Relaxed structures: K2HgSe2

In K2HgSe2, every K atom was replaced by Li, Rb or Cs. Each began in the structure of K2HgSe2, and the atoms and the lattice relaxed within its symmetry.

K2HgSe2 (I4/mmm), relaxed in r2SCAN (VASP):
{"group": "I4/mmm", "cell": {"a": 4.743, "c": 16.888}, "sites": [["Hg", "2a", 0, 0, 0], ["K", "4e", 0, 0, 0.3404], ["Se", "4e", 0, 0, 0.1441]]}

K2HgSe2 (I4/mmm), relaxed in LDA (SIESTA):
{"group": "I4/mmm", "cell": {"a": 4.557, "c": 16.51}, "sites": [["Hg", "2a", 0, 0, 0], ["K", "4e", 0, 0, 0.3409], ["Se", "4e", 0, 0, 0.1478]]}

Li2HgSe2 (I4/mmm), unstable to distortion according to a learned potential, relaxed in r2SCAN (VASP):
{"group": "I4/mmm", "cell": {"a": 3.877, "c": 15.871}, "sites": [["Hg", "2a", 0, 0, 0], ["Li", "4e", 0, 0, 0.3293], ["Se", "4e", 0, 0, 0.1539]]}

Li2HgSe2 (I4/mmm), unstable to distortion according to a learned potential, relaxed in LDA (SIESTA):
{"group": "I4/mmm", "cell": {"a": 3.785, "c": 15.66}, "sites": [["Hg", "2a", 0, 0, 0], ["Li", "4e", 0, 0, 0.3327], ["Se", "4e", 0, 0, 0.1568]]}

Rb2HgSe2 (I4/mmm), relaxed in r2SCAN (VASP):
{"group": "I4/mmm", "cell": {"a": 4.976, "c": 17.138}, "sites": [["Hg", "2a", 0, 0, 0], ["Rb", "4e", 0, 0, 0.3431], ["Se", "4e", 0, 0, 0.142]]}

Rb2HgSe2 (I4/mmm), relaxed in LDA (SIESTA):
{"group": "I4/mmm", "cell": {"a": 4.787, "c": 16.806}, "sites": [["Hg", "2a", 0, 0, 0], ["Rb", "4e", 0, 0, 0.3421], ["Se", "4e", 0, 0, 0.1453]]}

Cs2HgSe2 (I4/mmm), relaxed in PBEsol (VASP):
{"group": "I4/mmm", "cell": {"a": 5.176, "c": 17.258}, "sites": [["Cs", "4e", 0, 0, 0.3443], ["Hg", "2a", 0, 0, 0], ["Se", "4e", 0, 0, 0.1406]]}

Cs2HgSe2 (I4/mmm), relaxed in r2SCAN (VASP):
{"group": "I4/mmm", "cell": {"a": 5.262, "c": 17.413}, "sites": [["Cs", "4e", 0, 0, 0.3458], ["Hg", "2a", 0, 0, 0], ["Se", "4e", 0, 0, 0.1397]]}

Cs2HgSe2 (I4/mmm), relaxed in LDA (SIESTA):
{"group": "I4/mmm", "cell": {"a": 5.051, "c": 16.984}, "sites": [["Cs", "4e", 0, 0, 0.3452], ["Hg", "2a", 0, 0, 0], ["Se", "4e", 0, 0, 0.1438]]}

Rb2HgSe2 (I4/mmm), held on the lattice of K2HgSe2, relaxed in PBEsol (VASP):
{"group": "I4/mmm", "cell": {"a": 4.703, "c": 16.788}, "sites": [["Hg", "2a", 0, 0, 0], ["Rb", "4e", 0, 0, 0.343], ["Se", "4e", 0, 0, 0.144]]}

Rb2HgSe2 (I4/mmm), held on the lattice of K2HgSe2, relaxed in r2SCAN (VASP):
{"group": "I4/mmm", "cell": {"a": 4.743, "c": 16.887}, "sites": [["Hg", "2a", 0, 0, 0], ["Rb", "4e", 0, 0, 0.3435], ["Se", "4e", 0, 0, 0.1434]]}

Rb2HgSe2 (I4/mmm), held on the lattice of K2HgSe2, relaxed in LDA (SIESTA):
{"group": "I4/mmm", "cell": {"a": 4.557, "c": 16.515}, "sites": [["Hg", "2a", 0, 0, 0], ["Rb", "4e", 0, 0, 0.345], ["Se", "4e", 0, 0, 0.1472]]}
